Relaxed surfaces of Ba3Cu11 (Immm)

Miller indices refer to the conventional cell with roughly a = 4.2 Å, b = 10.7 Å, c = 12.3 Å. A slab's termination, or an adsorbate's site, needn't be the most stable one. Unless it was free, the lattice is the bulk crystal's, which may come from another functional.

A (123) slab (15 Ba and 55 Cu atoms), relaxed in r2SCAN+rVV10 with the first 22 atoms held:
70
Lattice="8.3095 0 0 3.9331 12.5412 0 0 0 28.5904" pbc="T T F"
Cu 7.625 2.061 12.062
Cu 5.896 7.883 12.424
Cu 6.802 10.199 12.61
Cu 1.16 3.461 12.988
Cu 2.186 5.832 13.058
Cu 8.787 11.635 13.436
Cu 5.761 1.41 13.622
Cu 4.032 7.233 13.984
Ba 8.674 8.396 14.056
Cu 7.265 3.244 14.156
Cu 6.348 6.206 14.295
Ba 4.16 12.477 14.295
Cu 5.431 9.169 14.435
Ba 4.022 4.016 14.534
Cu 8.665 5.18 14.607
Cu 6.936 11.002 14.969
Cu 3.909 0.778 15.155
Cu 2.2 6.58 15.532
Cu 3.226 8.952 15.602
Cu 5.894 2.213 15.98
Cu 6.801 4.53 16.166
Cu 5.072 10.352 16.528
Cu 6.191 5.732 8.498
Ba 6.818 2.196 8.584
Ba 6.31 10.446 8.65
Ba 2.464 6.037 8.869
Cu 7.71 7.454 8.895
Cu 3.463 9.079 8.998
Cu 2.067 0.977 9.128
Cu 9.404 9.118 9.45
Cu 10.553 11.295 9.537
Cu 4.5 0.279 9.607
Cu 3.655 2.607 9.685
Cu 5.34 7.497 9.956
Cu 4.903 4.615 10.08
Cu 8.394 0.309 10.403
Cu 1.158 2.712 10.539
Cu 7.505 8.687 10.879
Cu 8.667 10.812 11.084
Cu 2.962 4.124 11.447
Ba 7.602 5.339 11.38
Cu 6.15 0.22 11.488
Cu 5.308 2.677 11.509
Cu 4.254 6.191 11.805
Ba 3.316 9.56 11.899
Ba 2.818 0.791 12.1
Ba 9.878 11.622 16.491
Ba 1.07 2.853 16.691
Cu 8.442 6.221 16.785
Cu 9.735 8.288 17.143
Cu 7.388 9.736 17.081
Cu 6.546 12.193 17.102
Ba 5.094 7.073 17.21
Cu 4.029 1.601 17.506
Cu 5.191 3.726 17.712
Cu 3.229 9.701 18.051
Cu 4.303 12.103 18.187
Cu 7.794 7.797 18.51
Cu 7.356 4.915 18.634
Cu 9.041 9.805 18.905
Cu 8.197 12.134 18.984
Cu 2.144 1.118 19.053
Cu 3.292 3.295 19.141
Cu 10.629 11.435 19.462
Cu 9.234 3.333 19.592
Cu 4.986 4.959 19.695
Ba 10.232 6.376 19.721
Ba 6.387 1.966 19.94
Ba 5.878 10.217 20.007
Cu 6.505 6.681 20.093

A (123) slab (21 Ba and 77 Cu atoms), relaxed in r2SCAN+rVV10 with the first 22 atoms held:
98
Lattice="8.3095 0 0 3.9331 12.5412 0 0 0 33.6786" pbc="T T F"
Cu 8.665 5.18 14.607
Cu 6.936 11.002 14.969
Cu 3.909 0.778 15.155
Cu 2.2 6.58 15.532
Cu 3.226 8.952 15.602
Cu 5.894 2.213 15.98
Cu 6.801 4.53 16.166
Cu 5.072 10.352 16.528
Ba 9.714 11.515 16.6
Cu 8.305 6.363 16.7
Ba 1.267 3.055 16.839
Cu 7.388 9.326 16.839
Cu 6.471 12.288 16.979
Ba 5.062 7.136 17.078
Cu 9.705 8.299 17.151
Cu 4.042 1.58 17.513
Cu 4.949 3.897 17.699
Cu 3.24 9.699 18.076
Cu 4.266 12.071 18.146
Cu 6.934 5.332 18.524
Cu 7.841 7.649 18.71
Cu 2.179 0.93 19.072
Ba 6.791 2.208 8.54
Cu 6.155 5.715 8.539
Ba 6.369 10.433 8.568
Ba 2.449 6.042 8.777
Cu 7.674 7.436 8.959
Cu 2.065 0.951 9.127
Cu 3.434 9.075 9.056
Cu 10.481 11.253 9.532
Cu 9.384 9.045 9.589
Cu 4.49 0.318 9.662
Cu 3.594 2.634 9.684
Cu 5.308 7.524 9.967
Cu 4.861 4.613 10.142
Cu 8.368 0.282 10.328
Cu 1.119 2.711 10.481
Cu 7.364 8.728 10.903
Cu 8.619 10.807 11.113
Cu 5.331 2.545 11.39
Cu 2.831 4.194 11.375
Ba 7.565 5.341 11.413
Cu 6.17 0.171 11.484
Cu 4.075 6.298 11.715
Ba 3.493 9.715 11.926
Cu 7.656 2.026 12.021
Ba 2.742 0.801 12.13
Cu 5.864 7.779 12.489
Cu 6.742 10.224 12.673
Cu 1.118 3.496 12.965
Cu 2.167 5.796 13.122
Cu 8.794 11.662 13.428
Cu 5.798 1.369 13.597
Ba 8.833 8.454 13.897
Cu 4.018 7.237 13.989
Cu 7.403 3.102 14.238
Ba 4.249 4.058 14.276
Cu 6.499 6.432 14.476
Ba 4.121 12.532 14.515
Cu 5.619 8.999 14.582
Cu 9.157 9.652 19.096
Ba 2.346 6.119 19.163
Cu 8.277 12.219 19.202
Ba 6.594 2.052 19.402
Cu 3.44 3.008 19.44
Cu 10.759 11.414 19.69
Ba 5.944 10.197 19.781
Cu 5.045 4.741 20.081
Cu 5.982 6.99 20.251
Cu 0.367 0.314 20.557
Cu 1.416 2.614 20.713
Cu 8.035 8.427 21.005
Cu 8.912 10.872 21.19
Ba 8.101 5.309 21.549
Cu 3.188 4.084 21.658
Ba 2.974 8.936 21.753
Cu 10.702 12.353 21.964
Cu 4.673 5.939 22.195
Ba 3.278 0.769 22.266
Cu 8.012 1.916 22.303
Cu 5.512 3.565 22.288
Cu 6.157 7.844 22.566
Cu 7.412 9.924 22.775
Cu 1.415 3.399 23.198
Cu 2.476 5.828 23.351
Cu 5.982 1.497 23.537
Cu 9.468 11.127 23.712
Cu 7.249 3.476 23.994
Cu 6.353 5.792 24.017
Cu 4.295 7.398 24.147
Cu 5.393 9.606 24.09
Cu 8.778 5.159 24.552
Cu 3.032 9.576 24.623
Cu 7.103 11.215 24.72
Ba 0.085 0.068 24.902
Cu 4.688 0.395 25.139
Ba 4.052 3.902 25.138
Ba 8.407 8.218 25.111

A (031) slab (24 Ba and 88 Cu atoms), relaxed in r2SCAN+rVV10 with the first 38 atoms held:
112
Lattice="8.3147 0 0 2.0787 19.182 0 0 0 29.0984" pbc="T T F"
Ba 4.157 15.436 12.229
Ba 8.315 15.436 12.229
Cu 2.079 8.937 12.696
Cu 6.236 8.937 12.696
Cu 2.079 17.784 12.887
Cu 6.236 17.784 12.887
Cu 4.157 7.448 13.078
Cu 8.315 7.448 13.078
Ba 2.079 0.949 13.545
Ba 6.236 0.949 13.545
Cu 4.157 9.846 13.733
Cu 8.315 9.846 13.733
Cu 2.079 11.08 13.991
Cu 6.236 11.08 13.991
Cu 2.079 13.584 13.999
Cu 6.236 13.584 13.999
Cu 4.157 12.268 14.412
Cu 8.315 12.268 14.412
Ba 2.079 4.529 14.549
Ba 6.236 4.529 14.549
Cu 2.079 15.973 14.686
Cu 6.236 15.973 14.686
Cu 4.157 14.657 15.099
Cu 8.315 14.657 15.099
Cu 4.157 17.161 15.107
Cu 8.315 17.161 15.107
Cu 2.079 18.395 15.365
Cu 6.236 18.395 15.365
Ba 2.079 8.11 15.553
Ba 6.236 8.11 15.553
Cu 4.157 1.61 16.021
Cu 8.315 1.61 16.021
Cu 4.157 10.457 16.211
Cu 8.315 10.457 16.211
Cu 2.079 0.122 16.402
Cu 6.236 0.122 16.402
Ba 2.079 12.804 16.87
Ba 6.236 12.804 16.87
Ba 2.078 18.806 8.147
Cu 4.158 11.587 8.439
Cu 8.317 11.603 8.375
Ba 4.157 2.784 8.589
Cu 2.082 12.843 8.782
Cu 6.235 12.84 8.78
Ba 8.315 4.014 8.993
Cu 4.16 14.016 8.955
Cu 8.315 14.01 8.958
Cu 2.043 10.521 9.08
Cu 6.276 10.517 9.07
Cu 2.081 15.166 9.356
Cu 6.237 15.151 9.407
Cu 4.16 16.423 9.407
Cu 8.313 16.419 9.413
Cu 5.411 5.549 9.826
Cu 2.904 5.551 9.827
Ba 4.16 8.31 9.932
Ba 8.318 8 9.963
Cu 6.237 17.324 10.388
Cu 2.079 17.22 10.546
Cu 2.021 1.755 10.628
Cu 6.295 1.757 10.625
Cu 4.165 18.453 10.788
Cu 8.308 18.458 10.783
Cu 4.157 0.476 11.033
Cu 8.315 0.448 11.127
Ba 8.306 11.75 11.336
Ba 4.155 11.806 11.374
Cu 2.06 4.053 11.451
Cu 6.255 4.053 11.452
Cu 4.158 2.816 11.647
Cu 8.315 2.799 11.762
Cu 4.158 5.26 11.949
Cu 2.077 6.539 12.031
Cu 6.239 6.54 12.028
Cu 8.315 5.234 12.068
Cu 8.314 3.824 17.03
Cu 2.076 2.519 17.071
Cu 6.238 2.52 17.068
Cu 4.157 3.799 17.149
Cu 8.314 6.26 17.336
Cu 4.156 6.243 17.451
Cu 2.06 5.006 17.647
Cu 6.254 5.006 17.648
Ba 6.239 16.435 17.724
Ba 2.087 16.49 17.762
Cu 8.314 8.611 17.971
Cu 4.158 8.583 18.065
Cu 2.086 9.783 18.315
Cu 6.228 9.788 18.311
Cu 2.019 7.302 18.473
Cu 6.294 7.304 18.471
Cu 8.315 11.021 18.552
Cu 4.156 10.917 18.71
Ba 8.311 1.059 19.136
Ba 4.155 0.748 19.167
Cu 2.903 3.51 19.273
Cu 5.411 3.507 19.272
Cu 2.08 11.822 19.685
Cu 6.233 11.818 19.691
Cu 4.157 13.09 19.692
Cu 8.312 13.074 19.742
Cu 4.117 17.724 20.028
Cu 8.35 17.72 20.019
Ba 8.314 5.045 20.106
Cu 2.078 14.23 20.141
Cu 6.234 14.225 20.143
Cu 4.158 15.401 20.318
Cu 8.312 15.398 20.316
Ba 4.158 6.275 20.51
Cu 2.076 16.638 20.723
Cu 6.235 16.654 20.659
Ba 8.316 9.435 20.952

A (130) slab (24 Ba and 88 Cu atoms), relaxed in r2SCAN+rVV10 with the first 50 atoms held:
112
Lattice="10.1792 0 0 4.715 19.6113 0 0 0 26.4248" pbc="T T F"
Cu 3.777 1.832 11.516
Cu 6.696 5.675 11.516
Cu 8.191 7.661 11.504
Cu 9.713 9.664 11.504
Cu 11.224 11.637 11.516
Cu 3.964 15.481 11.516
Cu 5.459 17.467 11.504
Cu 6.981 19.47 11.504
Ba 7.632 1.934 11.884
Ba 9.881 4.896 11.884
Ba 2.651 8.778 11.884
Ba 4.9 11.74 11.884
Ba 7.149 14.702 11.884
Ba 10.098 18.584 11.884
Cu 1.308 2.037 12.253
Cu 2.82 4.01 12.265
Cu 4.341 6.013 12.265
Cu 5.836 7.999 12.253
Cu 8.755 11.842 12.253
Cu 10.267 13.816 12.265
Cu 11.788 15.819 12.265
Cu 13.283 17.805 12.253
Cu 7.636 9.662 12.767
Cu 4.904 19.468 12.767
Cu 10.082 7.804 13.212
Cu 7.35 17.61 13.212
Cu 2.35 5.946 13.658
Cu 9.797 15.752 13.658
Cu 9.898 1.793 14.16
Cu 1.23 3.766 14.172
Cu 4.149 7.61 14.172
Cu 5.645 9.595 14.16
Cu 7.166 11.599 14.16
Cu 8.677 13.572 14.172
Cu 11.597 17.415 14.172
Cu 13.092 19.401 14.16
Ba 2.836 0.907 14.54
Ba 5.085 3.869 14.54
Ba 7.335 6.83 14.54
Ba 10.283 10.713 14.54
Ba 12.532 13.674 14.54
Ba 4.602 16.636 14.54
Cu 6.021 0.128 14.909
Cu 8.94 3.971 14.909
Cu 10.452 5.944 14.921
Cu 11.973 7.948 14.921
Cu 3.289 9.933 14.909
Cu 6.208 13.777 14.909
Cu 7.72 15.75 14.921
Cu 9.241 17.753 14.921
Cu 13.21 13.164 7.806
Cu 4.894 11.746 8.736
Cu 7.674 1.905 8.816
Ba 9.994 12.928 8.904
Ba 12.572 16.326 8.904
Ba 2.474 3.064 8.986
Cu 9.226 3.797 8.99
Ba 5.159 6.595 8.98
Cu 3.531 9.693 8.96
Cu 6.504 13.614 8.95
Cu 8.045 15.525 9.048
Cu 9.551 17.512 9.049
Cu 10.983 19.509 8.988
Cu 10.774 5.71 9.052
Cu 2.103 7.689 9.053
Ba 7.491 9.821 9.421
Ba 4.734 19.551 9.42
Cu 3.86 0.121 9.617
Cu 8.368 6.056 9.613
Cu 11.295 9.908 9.608
Cu 5.647 15.881 9.606
Cu 5.427 2.046 9.702
Cu 6.93 4.031 9.699
Cu 12.849 11.812 9.715
Cu 4.234 13.87 9.715
Cu 10.12 7.768 10.08
Cu 7.407 17.574 10.099
Cu 2.538 5.8 10.585
Cu 9.958 15.633 10.61
Cu 4.898 4.011 11.014
Cu 12.405 13.773 11.112
Cu 5.028 11.641 15.312
Cu 7.82 1.791 15.411
Cu 0 0.003 15.84
Cu 7.474 9.781 15.814
Cu 10.026 7.84 16.325
Cu 7.312 17.646 16.345
Cu 5.787 1.772 16.725
Cu 7.29 3.757 16.722
Cu 3.02 11.544 16.71
Cu 4.583 13.602 16.71
Cu 8.858 5.682 16.808
Cu 11.786 9.533 16.818
Cu 6.138 15.506 16.817
Cu 9.064 19.359 16.812
Ba 2.519 5.863 17.005
Ba 9.942 15.593 17.004
Cu 1.944 0.093 17.373
Cu 3.491 2.006 17.435
Ba 10.244 2.739 17.439
Cu 6.449 5.905 17.437
Cu 7.882 7.902 17.375
Cu 9.388 9.89 17.376
Cu 5.15 17.726 17.372
Ba 12.273 18.819 17.445
Ba 4.861 9.088 17.52
Cu 10.929 11.801 17.474
Ba 7.439 12.486 17.521
Cu 13.902 15.721 17.464
Cu 5.044 3.898 17.609
Cu 12.538 13.668 17.689
Cu 4.223 12.25 18.619

A (132) slab (15 Ba and 55 Cu atoms), relaxed in r2SCAN+rVV10 with the first 24 atoms held:
70
Lattice="8.3095 0 0 -1.2668 13.0822 0 0 0 27.8456" pbc="T T F"
Ba 4.514 1.185 11.812
Cu 1.736 2.892 11.93
Cu 3.919 8.97 11.968
Cu 1.602 5.372 12.16
Cu 4.278 11.281 12.629
Ba 6.23 6.404 12.778
Cu -0.128 1.527 12.927
Cu 2.547 7.437 13.396
Cu 0.231 3.839 13.588
Cu 2.414 9.917 13.626
Ba -0.365 11.623 13.743
Cu 6.35 0.174 13.923
Cu 2.188 1.464 13.997
Cu 6.336 2.755 14.072
Ba 3.474 4.387 14.251
Cu 0.696 6.094 14.369
Cu 2.879 12.172 14.406
Cu 0.562 8.574 14.599
Cu 4.505 1.401 15.068
Ba 5.19 9.607 15.217
Cu 7.141 4.73 15.365
Cu 1.507 10.639 15.834
Cu 7.501 7.041 16.027
Cu 2.641 0.037 16.064
Ba 1.027 0.038 7.723
Ba 2.609 5.675 8.213
Cu 0.757 8.189 8.388
Cu 4.256 1.082 8.565
Ba 4.42 11.167 8.891
Cu 4.627 3.342 9.112
Cu 7.133 6.919 9.082
Cu 1.232 10.366 9.138
Cu 7.134 9.438 9.173
Cu 2.468 2.265 9.655
Cu 2.867 8.609 9.675
Cu 1.623 12.654 9.826
Cu 5.247 5.59 9.883
Cu 5.253 8.053 10.095
Ba 7.604 3.433 10.212
Cu -0.474 11.449 10.41
Cu 3.38 4.309 10.874
Cu 1.093 0.717 10.994
Cu 3.452 6.717 11.195
Cu 5.998 10.102 11.333
Cu 2.258 10.846 11.322
Ba 0.447 8.267 11.404
Cu 6.075 12.631 11.642
Ba 8.094 1.699 16.298
Cu 5.31 3.401 16.317
Cu 5.402 5.908 16.648
Ba 2.616 7.723 16.579
Cu 0.884 5.034 16.713
Cu -0.344 9.293 16.811
Cu 3.201 2.257 16.911
Cu -0.162 11.678 17.223
Cu 3.535 4.574 17.569
Cu 6.157 7.968 17.893
Cu 6.114 10.476 18.009
Ba 3.61 12.592 18.077
Cu 1.841 0.734 18.306
Cu 0.18 7.312 18.317
Cu 1.602 3.296 18.386
Cu 4.24 6.639 18.756
Cu 6.749 12.665 18.84
Cu 1.853 5.665 18.867
Cu 4.285 9.127 18.889
Ba 6.802 4.697 19.119
Cu 0.039 1.821 19.436
Cu 2.304 7.899 19.543
Ba 0.039 10.069 19.948

A (132) slab (24 Ba and 88 Cu atoms), relaxed in r2SCAN+rVV10 with the first 25 atoms held:
112
Lattice="8.3095 0 0 -1.2668 13.0822 0 0 0 35.1623" pbc="T T F"
Cu 1.507 10.639 15.834
Cu 7.501 7.041 16.027
Cu 2.641 0.037 16.064
Ba -0.138 1.743 16.182
Cu 5.31 3.376 16.361
Cu 1.148 4.666 16.436
Cu 5.296 5.957 16.511
Ba 2.434 7.59 16.69
Cu 3.105 2.292 16.845
Cu -0.344 9.296 16.808
Cu -0.478 11.776 17.038
Cu 3.465 4.603 17.507
Ba 4.15 12.809 17.656
Cu 6.101 7.932 17.804
Cu 1.734 0.759 18.273
Cu 1.601 3.239 18.503
Cu 6.461 10.243 18.466
Ba 7.132 4.946 18.621
Cu 4.27 6.578 18.8
Cu 0.108 7.869 18.875
Cu 4.256 9.159 18.95
Ba 1.394 10.792 19.129
Cu 6.925 12.498 19.247
Cu 2.065 5.494 19.284
Cu 8.059 1.896 19.477
Ba 1.189 0.033 7.551
Ba 2.962 5.856 8.076
Cu 0.723 8.107 8.421
Cu 4.188 1.05 8.555
Ba 4.394 11.197 8.835
Cu 7.037 6.88 9.047
Cu 4.619 3.314 9.15
Cu 7.062 9.37 9.124
Cu 1.135 10.337 9.154
Cu 2.449 2.232 9.666
Cu 2.814 8.631 9.701
Cu 1.54 12.634 9.911
Cu 5.236 5.523 10.034
Ba 7.794 3.659 10.066
Cu 5.196 8.004 10.1
Cu -0.684 11.487 10.181
Cu 0.879 0.76 10.784
Cu 3.233 4.287 10.823
Cu 3.381 6.684 11.201
Cu 2.361 10.75 11.237
Cu 5.943 10.084 11.295
Ba 0.35 8.216 11.413
Ba 4.661 1.293 11.729
Cu 6.032 12.591 11.655
Cu 3.882 8.933 11.944
Cu 1.741 2.752 11.997
Cu 1.533 5.35 12.175
Cu 4.264 11.28 12.627
Cu 8.097 1.55 12.849
Ba 6.103 6.399 12.992
Cu 2.515 7.432 13.401
Ba 0.016 11.794 13.39
Cu 0.243 3.804 13.612
Cu 2.493 9.862 13.687
Cu 6.381 0.15 13.931
Cu 6.334 2.758 14.114
Cu 2.173 1.643 14.155
Ba 3.468 4.405 14.227
Cu 0.677 6.089 14.369
Cu 0.556 8.6 14.616
Cu 3.057 12.083 14.59
Cu 4.511 1.384 15.054
Ba 5.34 9.723 15.205
Cu 7.16 4.712 15.398
Cu 2.404 7.826 19.916
Ba 4.239 2.827 20.124
Cu 5.066 11.147 20.262
Cu 6.507 0.452 20.722
Cu 0.693 3.935 20.69
Cu 0.566 6.445 20.932
Ba 6.091 8.13 21.097
Cu 3.231 9.788 21.199
Cu -0.902 10.885 21.166
Cu 3.195 12.376 21.388
Cu 7.084 2.652 21.648
Cu 1.012 8.736 21.696
Ba 1.267 0.753 21.87
Cu 7.03 5.09 21.9
Ba 3.426 6.146 22.326
Cu 1.472 10.986 22.474
Cu 5.318 1.245 22.705
Cu -0.26 7.179 23.13
Cu -0.466 9.766 23.329
Cu 5.705 3.561 23.399
Ba 4.967 11.293 23.604
Cu 2.243 13.04 23.645
Ba 0.847 4.296 23.89
Cu 3.598 2.445 23.999
Cu 6.177 5.843 24.1
Cu 7.225 1.683 24.161
Cu 6.395 8.227 24.532
Cu 0.305 11.823 24.459
Cu 1.836 1.093 25.052
Cu 4.354 4.536 25.182
Cu 4.303 7.042 25.196
Ba 1.713 8.968 25.4
Cu 6.696 3.856 25.643
Cu 7.063 10.361 25.613
Cu 6.833 12.949 25.656
Cu 2.46 3.227 26.115
Cu 4.926 9.207 26.108
Cu 0.098 2.246 26.2
Cu 2.521 5.701 26.206
Ba 4.978 1.23 26.506
Cu 5.283 11.45 26.737
Cu 0.506 4.512 26.851
Ba 6.359 6.556 27.284

A (123) slab (15 Ba and 55 Cu atoms), relaxed in r2SCAN+rVV10 with the first 23 atoms held:
70
Lattice="8.3095 0 0 3.9331 12.5412 0 0 0 28.1428" pbc="T T F"
Cu 6.936 11.002 11.977
Cu 3.909 0.778 12.163
Cu 2.2 6.58 12.541
Cu 3.226 8.952 12.61
Cu 5.894 2.213 12.988
Cu 6.801 4.53 13.174
Cu 5.072 10.352 13.536
Ba 9.714 11.515 13.609
Cu 8.305 6.363 13.708
Ba 1.267 3.055 13.848
Cu 7.388 9.326 13.848
Cu 6.471 12.288 13.987
Ba 5.062 7.136 14.087
Cu 9.705 8.299 14.159
Cu 4.042 1.58 14.521
Cu 4.949 3.897 14.707
Cu 3.24 9.699 15.085
Cu 4.266 12.071 15.155
Cu 6.934 5.332 15.532
Cu 7.841 7.649 15.718
Cu 2.179 0.93 16.08
Ba 6.821 2.093 16.153
Cu 9.345 9.482 16.252
Cu 7.463 8.716 8.026
Ba 7.861 5.288 8.116
Ba 3.183 0.933 8.379
Cu 8.866 10.558 8.436
Ba 3.542 9.203 8.472
Cu 3.103 4.077 8.674
Cu 10.391 12.389 8.91
Cu 7.579 2.008 9.101
Cu 5.467 3.376 9.129
Cu 4.7 5.732 9.226
Cu 5.984 7.751 9.591
Cu 6.663 10.313 9.627
Cu 1.123 3.417 9.96
Cu 2.22 5.831 10.074
Cu 8.614 11.771 10.447
Cu 5.752 1.412 10.64
Cu 7.157 3.384 11.048
Cu 4.025 7.237 10.992
Ba 8.703 8.411 10.962
Cu 6.352 5.835 11.071
Ba 0.366 0.045 11.319
Cu 5.331 9.258 11.394
Cu 8.687 5.19 11.576
Ba 3.865 3.917 11.655
Ba 1.896 5.933 16.561
Cu 4.458 0.239 16.667
Cu 3.676 2.759 16.672
Cu 10.769 11.387 16.741
Ba 6.042 10.226 16.772
Cu 5.072 4.734 17.052
Cu 6.272 6.832 17.299
Cu 0.303 0.296 17.628
Cu 1.399 2.578 17.613
Cu 8.156 8.299 18.116
Cu 8.793 10.907 18.134
Cu 6.197 0.358 18.555
Cu 5.351 2.668 18.633
Cu 4.274 6.492 18.63
Cu 3.414 4.131 18.723
Cu 7.771 2.129 19.113
Cu 5.88 8.202 19.206
Ba 11.129 9.401 19.346
Ba 2.945 0.824 19.648
Cu 1.205 3.798 19.572
Cu 2.139 5.993 19.627
Cu 7.367 9.929 19.716
Ba 6.887 5.283 19.927

A (123) slab (21 Ba and 77 Cu atoms), relaxed in r2SCAN+rVV10 with the first 23 atoms held:
98
Lattice="8.3095 0 0 3.9331 12.5412 0 0 0 33.231" pbc="T T F"
Cu 4.042 1.58 14.521
Cu 4.949 3.897 14.707
Cu 3.24 9.699 15.085
Cu 4.266 12.071 15.155
Cu 6.934 5.332 15.532
Cu 7.841 7.649 15.718
Cu 2.179 0.93 16.08
Ba 6.821 2.093 16.153
Cu 9.345 9.482 16.252
Ba 2.307 6.174 16.392
Cu 8.428 12.445 16.392
Cu 3.578 2.866 16.531
Ba 6.102 10.255 16.631
Cu 10.745 11.418 16.703
Cu 5.082 4.7 17.065
Cu 5.989 7.016 17.251
Cu 0.347 0.278 17.629
Cu 1.373 2.649 17.699
Cu 7.974 8.452 18.076
Cu 8.881 10.768 18.262
Cu 3.219 4.049 18.624
Ba 7.861 5.213 18.697
Cu 6.452 0.06 18.796
Ba 7.833 5.312 8.07
Cu 7.408 8.711 8.065
Ba 3.379 0.982 8.226
Ba 3.523 9.228 8.372
Cu 8.819 10.546 8.481
Cu 3.08 4.077 8.678
Cu 10.36 12.329 9.005
Cu 7.471 2.001 9.058
Cu 5.466 3.478 9.212
Cu 4.613 5.788 9.206
Cu 6.615 10.341 9.641
Cu 5.932 7.765 9.654
Cu 1.08 3.402 9.893
Cu 2.157 5.837 10.042
Cu 8.478 11.808 10.462
Cu 5.699 1.411 10.661
Cu 6.345 5.688 10.928
Cu 3.898 7.307 10.932
Ba 8.663 8.413 11.001
Cu 7.18 3.319 11.06
Ba 0.527 0.161 11.241
Cu 5.128 9.391 11.293
Cu 8.683 5.159 11.578
Ba 3.776 3.934 11.687
Cu 6.92 10.91 12.048
Cu 3.818 0.802 12.193
Cu 2.181 6.601 12.541
Cu 3.202 8.913 12.685
Cu 5.894 2.241 12.98
Cu 6.827 4.503 13.158
Cu 5.041 10.381 13.528
Ba 9.864 11.594 13.483
Cu 8.465 6.192 13.812
Ba 5.302 7.19 13.836
Ba 1.208 3.027 13.999
Cu 7.525 9.564 14.024
Cu 6.603 12.166 14.093
Cu 9.673 8.301 14.159
Cu 5.446 2.912 18.809
Ba 3.468 9.277 18.803
Cu 4.545 6.07 19
Cu 7.888 1.983 19.262
Ba 3.036 0.772 19.369
Cu 6.165 7.791 19.637
Cu 7.045 10.087 19.804
Cu 1.405 3.452 20.135
Cu 2.467 5.755 20.252
Cu 9.063 11.563 20.567
Cu 6.001 1.463 20.722
Ba 9.182 8.455 21.086
Cu 4.336 7.128 21.181
Cu 7.715 3.048 21.447
Cu 5.834 9.007 21.739
Ba 3.859 12.098 21.746
Ba 4.312 3.951 21.798
Cu 8.975 5.116 21.803
Cu 6.687 6.612 21.82
Cu 7.233 10.975 22.116
Cu 4.558 0.508 22.368
Cu 2.464 6.536 22.715
Cu 3.618 8.793 22.733
Cu 6.359 2.017 23.189
Cu 7.028 4.627 23.191
Cu 2.493 0.213 23.637
Cu 8.409 6.626 23.594
Cu 7.525 8.887 23.585
Cu 5.593 10.364 23.8
Cu 9.933 8.426 24.133
Cu 4.092 1.912 24.238
Ba 1.06 3.136 24.438
Cu 3.348 10.098 24.63
Ba 5.143 7.073 24.749
Cu 5.55 3.666 24.755
Cu 4.382 12.231 24.778
Ba 8.937 11.507 25.052

A (010) slab (6 Ba and 22 Cu atoms), relaxed in r2SCAN+rVV10 with the first 14 atoms held:
28
Lattice="4.1574 0 0 0 12.313 0 0 0 23.9534" pbc="T T F"
Cu 2.079 2.413 10.105
Cu 2.079 4.899 10.121
Cu 2.079 7.414 10.121
Cu 2.079 9.9 10.105
Cu 0 6.157 10.206
Cu 2.079 0 10.773
Cu 0 1.258 10.858
Cu 0 3.743 10.874
Cu 0 8.57 10.874
Cu 0 11.055 10.858
Cu 0 0 13.079
Ba 2.079 2.438 13.079
Ba 2.079 6.157 13.079
Ba 2.079 9.875 13.079
Ba 0 3.913 7.744
Ba 0 8.4 7.744
Cu 2.079 6.157 8.121
Ba 0 0 8.183
Cu 2.079 0 15.142
Cu 0 1.233 15.335
Cu 0 11.08 15.335
Cu 0 3.673 15.603
Cu 0 8.64 15.603
Cu 0 6.157 15.676
Cu 2.079 4.894 15.863
Cu 2.079 7.419 15.863
Cu 2.079 2.4 16.005
Cu 2.079 9.913 16.005

A (011) slab (6 Ba and 22 Cu atoms), relaxed in r2SCAN+rVV10 with the first 10 atoms held:
28
Lattice="4.1574 0 0 2.0787 8.0453 0 0 0 30.3333" pbc="T T F"
Cu 2.079 2.327 12.72
Cu 4.157 3.696 12.887
Ba 2.079 7.953 13.567
Cu 2.079 4.604 13.762
Cu 4.157 5.621 14.507
Cu 2.079 6.02 15.827
Ba 4.157 2.754 15.961
Cu 4.157 7.533 16.094
Cu 2.079 7.932 17.414
Cu 2.079 0.904 18.159
Cu 4.157 4.851 7.876
Ba 2.079 1.114 8.059
Cu 2.079 6.242 8.184
Cu 4.157 6.524 9.555
Cu 2.079 7.595 10.23
Ba 2.079 4.171 10.369
Cu 2.079 0.426 11.128
Cu 4.157 1.802 11.277
Cu 4.157 6.06 12.015
Ba 4.157 5.572 18.247
Cu 4.157 1.79 19.095
Cu 2.079 3.132 19.238
Cu 2.079 7.508 19.913
Cu 4.157 3.766 20.539
Cu 2.079 5.052 20.791
Cu 4.157 6.244 21.265
Ba 2.079 1.464 21.797
Cu 2.079 6.981 22.228
